Relaxed surfaces of Zr9Al5Ru12Sn2Cs2 (P-4m2)

Miller indices refer to the conventional cell with roughly a = 4.4 Å, c = 29.6 Å. A slab's termination, or an adsorbate's site, needn't be the most stable one. Unless it was free, the lattice is the bulk crystal's, which may come from another functional.

A (001) slab (5 Al, 2 Cs, 12 Ru, 2 Sn and 9 Zr atoms), relaxed in PBEsol:
30
Lattice="4.457 0 0 0 4.457 0 0 0 42.8506" pbc="T T F"
Cs 0 2.229 8.145
Sn 2.229 0 10.138
Zr 0 0 12.077
Zr 2.229 2.229 12.15
Ru 0 2.229 13.629
Ru 2.229 0 13.663
Zr 0 0 15.327
Al 2.229 2.229 15.286
Ru 2.229 0 16.781
Ru 0 2.229 16.786
Al 0 0 18.358
Zr 2.229 2.229 18.36
Ru 2.229 0 19.879
Ru 0 2.229 19.882
Zr 0 0 21.425
Al 2.229 2.229 21.425
Ru 2.229 0 22.968
Ru 0 2.229 22.971
Al 0 0 24.492
Zr 2.229 2.229 24.49
Ru 2.229 0 26.065
Ru 0 2.229 26.069
Zr 0 0 27.523
Al 2.229 2.229 27.565
Ru 2.229 0 29.221
Ru 0 2.229 29.187
Zr 2.229 2.229 30.701
Zr 0 0 30.773
Sn 0 2.229 32.713
Cs 2.229 0 34.705

A (001) slab with Cs2 beyond the crystal's formula (10 Al, 6 Cs, 24 Ru, 4 Sn and 18 Zr atoms), relaxed in PBEsol:
62
Lattice="6.3032 0 0 0 6.3032 0 0 0 49.1169" pbc="T T F"
Cs 4.727 1.576 6.77
Cs 1.576 1.576 11.242
Cs 4.727 4.727 11.242
Sn 4.727 1.576 13.284
Sn 1.576 4.727 13.303
Zr 6.301 0.003 15.213
Zr 3.154 3.149 15.213
Zr 3.153 0.002 15.284
Zr 6.302 3.15 15.284
Ru 1.576 1.576 16.763
Ru 4.727 1.576 16.799
Ru 1.576 4.727 16.793
Ru 4.727 4.727 16.762
Al 3.151 0 18.418
Al 0 3.152 18.418
Zr 0 0 18.46
Zr 3.151 3.152 18.46
Ru 1.576 1.576 19.918
Ru 4.727 1.576 19.914
Ru 1.576 4.727 19.913
Ru 4.727 4.727 19.918
Al 0 0 21.491
Zr 3.152 0 21.493
Zr 0 3.151 21.493
Al 3.151 3.152 21.491
Ru 1.576 1.576 23.015
Ru 4.727 1.576 23.013
Ru 1.576 4.727 23.012
Ru 4.727 4.727 23.015
Zr 0 0 24.558
Al 3.151 0 24.558
Al 0 3.152 24.558
Zr 3.152 3.152 24.558
Ru 1.576 1.576 26.105
Ru 4.727 1.576 26.102
Ru 1.576 4.727 26.102
Ru 4.727 4.727 26.104
Al 0 0 27.626
Zr 3.152 0 27.624
Zr 0 3.152 27.624
Al 3.151 3.151 27.626
Ru 1.576 1.576 29.204
Ru 4.727 1.576 29.199
Ru 1.576 4.727 29.199
Ru 4.727 4.727 29.203
Zr 0 0 30.657
Al 3.151 0 30.699
Al 0 3.151 30.699
Zr 3.151 3.151 30.657
Ru 1.576 1.576 32.324
Ru 4.727 4.727 32.318
Ru 4.727 1.576 32.355
Ru 1.576 4.727 32.354
Zr 6.302 3.153 33.833
Zr 3.153 6.301 33.833
Zr 3.154 3.154 33.904
Zr 6.301 6.3 33.904
Sn 1.576 1.576 35.814
Sn 4.727 4.727 35.832
Cs 4.727 1.576 37.874
Cs 1.576 4.727 37.875
Cs 4.727 4.727 42.347

A (001) slab with Cs2 beyond the crystal's formula (5 Al, 4 Cs, 12 Ru, 2 Sn and 9 Zr atoms), relaxed in PBEsol:
32
Lattice="4.457 0 0 0 4.457 0 0 0 49.1169" pbc="T T F"
Cs 2.229 0 6.646
Cs 0 2.229 11.232
Sn 2.229 0 13.287
Zr 0 0 15.212
Zr 2.229 2.229 15.283
Ru 2.229 0 16.794
Ru 0 2.229 16.763
Al 2.229 2.229 18.419
Zr 0 0 18.461
Ru 2.229 0 19.914
Ru 0 2.229 19.918
Al 0 0 21.491
Zr 2.229 2.229 21.493
Ru 2.229 0 23.012
Ru 0 2.229 23.015
Zr 0 0 24.558
Al 2.229 2.229 24.558
Ru 2.229 0 26.102
Ru 0 2.229 26.105
Al 0 0 27.626
Zr 2.229 2.229 27.624
Ru 2.229 0 29.198
Ru 0 2.229 29.203
Zr 0 0 30.656
Al 2.229 2.229 30.698
Ru 0 2.229 32.322
Ru 2.229 0 32.354
Zr 2.229 2.229 33.834
Zr 0 0 33.904
Sn 0 2.229 35.83
Cs 2.229 0 37.885
Cs 0 2.229 42.47
